Zr6Sn2O (P-3m1)

Zr6Sn2O was built from Ti6Sn2O (P-3m1; itself a constructed crystal) by replacing Ti by Zr.

How was it computed?
The geometry is from r2SCAN (our DFT code, 500 eV cutoff) under symmetry constraints. Single-point runs followed with the hybrid HSE06 (our DFT code). Values from PBEsol (our DFT code) and the machine-learned potential MACE-MPA-0 follow a separate relaxation.

Computing times, on virtual CPUs of a shared AMD EPYC server
Method | k-points | One run
r2SCAN (our DFT code) | 7×7×7 | 61 s on 1 CPU
PBEsol (our DFT code) | 7×7×7 | 39 s on 1 CPU
v2-sregTM (VASP) | 7×7×7 | not given
r2SCAN+rVV10 (VASP) | 7×7×7 | not given
HSE06 (our DFT code) | 7×7×7 | 2.6 min on 8 CPUs
MACE-MPA-0 | n/a | under 1 s on 1 CPU
One run is the wall time to compute the 9-atom cell from scratch, at fixed geometry with those k-points, plus any analysis of its bands, orbitals and charges, which differs between methods.

HSE06 tends to make a metal's bands too wide and its moments too large, so a GGA is often nearer to measurement. The density of states is a broadened average over interpolated bands, and can be 20% or more from the value at the Fermi level itself.

Where are the atoms?
The crystal is trigonal (P-3m1). Its primitive cell in fractional coordinates:
a, b, c = 6.36, 6.36, 5.14 Å; α, β, γ = 90°, 90°, 120°
O 0 0 0
Zr 0.1671 0.8329 0.2588
Zr 0.8329 0.1671 0.7412
Zr 0.1671 0.3343 0.2588
Zr 0.8329 0.6657 0.7412
Zr 0.6657 0.8329 0.2588
Zr 0.3343 0.1671 0.7412
Sn 0.3333 0.6667 0.7523
Sn 0.6667 0.3333 0.2477

What does the calculation predict?
Property | Method and value
Formation energy (eV/atom) | r2SCAN gives −0.989, PBEsol gives −0.990
Volume per atom (Å³) | r2SCAN gives 20.01, PBEsol gives 19.40, MACE-MPA-0 gives 20.03
Bulk modulus (GPa) | MACE-MPA-0 gives 125
Density of states at E_F (states/eV per atom) | r2SCAN gives 0.77, HSE06 gives 0.59, PBEsol gives 0.89

It has no band gap in r2SCAN, and the states at the Fermi level are mainly Zr d. It has none in HSE06 either.

What is known of its stability?
At 0 K, PBEsol finds an imaginary vibration in a supercell of 108 atoms, which may only come from too few k-points.